Relaxed structures: FeSi5

Biaxial strain was applied to FeSi5 in the (001) plane. Positive strain is tensile. The atoms and the rest of the lattice relaxed, so that the only stress is the imposed one.

FeSi5 (I4/mcm), relaxed in r2SCAN+rVV10 (our DFT code):
{"group": "I4/mcm", "cell": {"a": 5.804, "c": 9.16}, "sites": [["Fe", "4a", 0, 0, 0.25], ["Si", "4c", 0, 0, 0], ["Si", "16l", 0.1456, 0.3544, 0.3633]]}

FeSi5 (I4/mcm), relaxed in MS-PBEl (VASP):
{"group": "I4/mcm", "cell": {"a": 5.803, "c": 9.225}, "sites": [["Fe", "4a", 0, 0, 0.25], ["Si", "4c", 0, 0, 0], ["Si", "16l", 0.1455, 0.3545, 0.3644]]}

FeSi5 (I4/mcm), -1% biaxial strain in the (001) plane, relaxed in r2SCAN (our DFT code):
{"group": "I4/mcm", "cell": {"a": 5.757, "c": 9.206}, "sites": [["Fe", "4a", 0, 0, 0.25], ["Si", "4c", 0, 0, 0], ["Si", "16l", 0.1459, 0.3541, 0.3634]]}

FeSi5 (I4/mcm), -1% biaxial strain in the (001) plane, relaxed in PBEsol (our DFT code):
{"group": "I4/mcm", "cell": {"a": 5.746, "c": 9.244}, "sites": [["Fe", "4a", 0, 0, 0.25], ["Si", "4c", 0, 0, 0], ["Si", "16l", 0.1465, 0.3535, 0.3635]]}

FeSi5 (I4/mcm), -1% biaxial strain in the (001) plane, relaxed in r2SCAN+rVV10 (our DFT code):
{"group": "I4/mcm", "cell": {"a": 5.746, "c": 9.196}, "sites": [["Fe", "4a", 0, 0, 0.25], ["Si", "4c", 0, 0, 0], ["Si", "16l", 0.146, 0.354, 0.3634]]}

FeSi5 (I4/mcm), -1% biaxial strain in the (001) plane, relaxed in MS-PBEl (VASP):
{"group": "I4/mcm", "cell": {"a": 5.745, "c": 9.265}, "sites": [["Fe", "4a", 0, 0, 0.25], ["Si", "4c", 0, 0, 0], ["Si", "16l", 0.1459, 0.3541, 0.3645]]}

FeSi5 (I4/mcm), -1% biaxial strain in the (001) plane, relaxed in HSE06 (our DFT code):
{"group": "I4/mcm", "cell": {"a": 5.736, "c": 9.17}, "sites": [["Fe", "4a", 0, 0, 0.25], ["Si", "4c", 0, 0, 0], ["Si", "16l", 0.1462, 0.3538, 0.3637]]}

FeSi5 (I4/mcm), -2% biaxial strain in the (001) plane, relaxed in r2SCAN (our DFT code):
{"group": "I4/mcm", "cell": {"a": 5.699, "c": 9.247}, "sites": [["Fe", "4a", 0, 0, 0.25], ["Si", "4c", 0, 0, 0], ["Si", "16l", 0.1464, 0.3536, 0.3634]]}

FeSi5 (I4/mcm), -2% biaxial strain in the (001) plane, relaxed in PBEsol (our DFT code):
{"group": "I4/mcm", "cell": {"a": 5.688, "c": 9.292}, "sites": [["Fe", "4a", 0, 0, 0.25], ["Si", "4c", 0, 0, 0], ["Si", "16l", 0.1469, 0.3531, 0.3635]]}

FeSi5 (I4/mcm), -2% biaxial strain in the (001) plane, relaxed in r2SCAN+rVV10 (our DFT code):
{"group": "I4/mcm", "cell": {"a": 5.688, "c": 9.236}, "sites": [["Fe", "4a", 0, 0, 0.25], ["Si", "4c", 0, 0, 0], ["Si", "16l", 0.1465, 0.3535, 0.3635]]}

FeSi5 (I4/mcm), -2% biaxial strain in the (001) plane, relaxed in MS-PBEl (VASP):
{"group": "I4/mcm", "cell": {"a": 5.687, "c": 9.315}, "sites": [["Fe", "4a", 0, 0, 0.25], ["Si", "4c", 0, 0, 0], ["Si", "16l", 0.1464, 0.3536, 0.3645]]}

FeSi5 (I4/mcm), -2% biaxial strain in the (001) plane, relaxed in HSE06 (our DFT code):
{"group": "I4/mcm", "cell": {"a": 5.678, "c": 9.207}, "sites": [["Fe", "4a", 0, 0, 0.25], ["Si", "4c", 0, 0, 0], ["Si", "16l", 0.1466, 0.3534, 0.3638]]}

FeSi5 (I4/mcm), -3% biaxial strain in the (001) plane, relaxed in r2SCAN (our DFT code):
{"group": "I4/mcm", "cell": {"a": 5.641, "c": 9.299}, "sites": [["Fe", "4a", 0, 0, 0.25], ["Si", "4c", 0, 0, 0], ["Si", "16l", 0.1469, 0.3531, 0.3634]]}

FeSi5 (I4/mcm), -3% biaxial strain in the (001) plane, relaxed in PBEsol (our DFT code):
{"group": "I4/mcm", "cell": {"a": 5.63, "c": 9.356}, "sites": [["Fe", "4a", 0, 0, 0.25], ["Si", "4c", 0, 0, 0], ["Si", "16l", 0.1475, 0.3525, 0.3634]]}

FeSi5 (I4/mcm), -3% biaxial strain in the (001) plane, relaxed in r2SCAN+rVV10 (our DFT code):
{"group": "I4/mcm", "cell": {"a": 5.63, "c": 9.288}, "sites": [["Fe", "4a", 0, 0, 0.25], ["Si", "4c", 0, 0, 0], ["Si", "16l", 0.147, 0.353, 0.3634]]}

FeSi5 (I4/mcm), -3% biaxial strain in the (001) plane, relaxed in MS-PBEl (VASP):
{"group": "I4/mcm", "cell": {"a": 5.629, "c": 9.379}, "sites": [["Fe", "4a", 0, 0, 0.25], ["Si", "4c", 0, 0, 0], ["Si", "16l", 0.147, 0.353, 0.3644]]}

FeSi5 (I4/mcm), -3% biaxial strain in the (001) plane, relaxed in HSE06 (our DFT code):
{"group": "I4/mcm", "cell": {"a": 5.62, "c": 9.251}, "sites": [["Fe", "4a", 0, 0, 0.25], ["Si", "4c", 0, 0, 0], ["Si", "16l", 0.147, 0.353, 0.3639]]}

FeSi5 (I4/mcm), -3% biaxial strain in the (001) plane, other dimensions held, relaxed in r2SCAN (our DFT code):
{"group": "I4/mcm", "cell": {"a": 5.641, "c": 9.171}, "sites": [["Fe", "4a", 0, 0, 0.25], ["Si", "4c", 0, 0, 0], ["Si", "16l", 0.1466, 0.3534, 0.3636]]}

FeSi5 (I4/mcm), -3% biaxial strain in the (001) plane, other dimensions held, relaxed in PBEsol (our DFT code):
{"group": "I4/mcm", "cell": {"a": 5.63, "c": 9.204}, "sites": [["Fe", "4a", 0, 0, 0.25], ["Si", "4c", 0, 0, 0], ["Si", "16l", 0.1471, 0.3529, 0.3637]]}

FeSi5 (I4/mcm), -3% biaxial strain in the (001) plane, other dimensions held, relaxed in r2SCAN+rVV10 (our DFT code):
{"group": "I4/mcm", "cell": {"a": 5.63, "c": 9.16}, "sites": [["Fe", "4a", 0, 0, 0.25], ["Si", "4c", 0, 0, 0], ["Si", "16l", 0.1467, 0.3533, 0.3636]]}

FeSi5 (I4/mcm), -3% biaxial strain in the (001) plane, other dimensions held, relaxed in MS-PBEl (VASP):
{"group": "I4/mcm", "cell": {"a": 5.629, "c": 9.226}, "sites": [["Fe", "4a", 0, 0, 0.25], ["Si", "4c", 0, 0, 0], ["Si", "16l", 0.1467, 0.3533, 0.3647]]}

FeSi5 (I4/mcm), -3% biaxial strain in the (001) plane, other dimensions held, relaxed in HSE06 (our DFT code):
{"group": "I4/mcm", "cell": {"a": 5.62, "c": 9.133}, "sites": [["Fe", "4a", 0, 0, 0.25], ["Si", "4c", 0, 0, 0], ["Si", "16l", 0.1468, 0.3532, 0.3639]]}
